Relaxed surfaces of Zr5Sn3P (P63/mcm)

Miller indices refer to the conventional cell with roughly a = 8.6 Å, c = 5.9 Å. A slab's termination, or an adsorbate's site, needn't be the most stable one. Unless it was free, the lattice is the bulk crystal's, which may come from another functional.

A (10-10) slab (4 P, 12 Sn and 20 Zr atoms), relaxed in RPBE:
36
Lattice="6.0009 0 0 0 8.6759 0 0 0 28.5219" pbc="T T F"
Sn 1.5 2.555 7.43
Sn 4.501 6.121 7.43
Zr 0 0 8.062
Zr 3 0 8.062
Zr 4.501 3.259 8.629
Zr 1.5 5.417 8.629
Sn 4.501 0.882 10.521
Zr 1.5 2.177 10.529
P 0 4.338 10.477
P 3 4.338 10.477
Zr 4.501 6.499 10.529
Sn 1.5 7.794 10.521
Zr 4.501 3.267 12.374
Zr 1.5 5.409 12.374
Zr 0 0 13.016
Zr 3 0 13.016
Sn 1.5 2.6 13.513
Sn 4.501 6.076 13.513
Sn 4.501 1.738 15.009
Sn 1.5 6.938 15.009
Zr 0 4.338 15.506
Zr 3 4.338 15.506
Zr 1.5 1.071 16.147
Zr 4.501 7.605 16.147
P 0 0 18.045
P 3 0 18.045
Zr 4.501 2.161 17.993
Sn 1.5 3.456 18.001
Sn 4.501 5.22 18.001
Zr 1.5 6.515 17.993
Zr 1.5 1.079 19.893
Zr 4.501 7.597 19.893
Zr 0 4.338 20.46
Zr 3 4.338 20.46
Sn 4.501 1.783 21.092
Sn 1.5 6.893 21.092

A (10-10) slab with H added as an adsorbate (1 H, 4 P, 12 Sn and 20 Zr atoms), relaxed in RPBE with the first 18 atoms held:
37
Lattice="6.0009 0 0 0 8.6759 0 0 0 28.5219" pbc="T T F"
Sn 1.5 2.555 6.18
Sn 4.501 6.121 6.18
Zr 0 0 6.812
Zr 3 0 6.812
Zr 4.501 3.259 7.379
Zr 1.5 5.417 7.379
P 0 4.338 9.227
P 3 4.338 9.227
Sn 4.501 0.882 9.271
Zr 1.5 2.177 9.279
Zr 4.501 6.499 9.279
Sn 1.5 7.794 9.271
Zr 4.501 3.267 11.124
Zr 1.5 5.409 11.124
Zr 0 0 11.766
Zr 3 0 11.766
Sn 1.5 2.6 12.263
Sn 4.501 6.076 12.263
Sn 4.501 1.737 13.767
Sn 1.501 6.932 13.756
Zr 3.005 4.339 14.251
Zr 5.997 4.339 14.251
Zr 1.499 1.053 14.895
Zr 4.5 7.612 14.904
Sn 1.5 3.445 16.71
Zr 1.5 6.504 16.733
Zr 4.5 2.153 16.76
Sn 4.501 5.219 16.754
P 0.015 8.674 16.818
P 2.984 8.674 16.818
Zr 4.5 7.576 18.639
Zr 1.5 1.123 18.712
Zr 0.019 4.285 19.179
Zr 2.981 4.285 19.179
Sn 4.501 1.745 19.835
Sn 1.5 6.85 19.823
H 1.5 2.941 19.856
